Relaxed surfaces of CaC2 (I4/mmm)

Miller indices refer to the conventional cell with roughly a = 3.9 Å, c = 6.4 Å. A slab's termination, or an adsorbate's site, needn't be the most stable one. Unless it was free, the lattice is the bulk crystal's, which may come from another functional.

A (110) slab (12 C and 6 Ca atoms), relaxed in r2SCAN:
18
Lattice="4.2062 0 0 -0.6521 4.1553 0 0 0 28.6898" pbc="T T F"
C 2.253 1.67 7.481
C 1.301 2.485 7.481
Ca 0 0 7.583
Ca 1.777 2.078 10.226
C 3.731 0.407 10.252
C -0.177 3.749 10.252
Ca 0 0 12.984
C 2.253 1.671 12.976
C 1.301 2.484 12.976
C 3.73 0.407 15.714
Ca 1.777 2.078 15.706
C -0.176 3.748 15.714
C 2.253 1.671 18.438
C 1.301 2.484 18.438
Ca 0 0 18.464
Ca 1.777 2.078 21.107
C 3.73 0.408 21.208
C -0.176 3.748 21.208
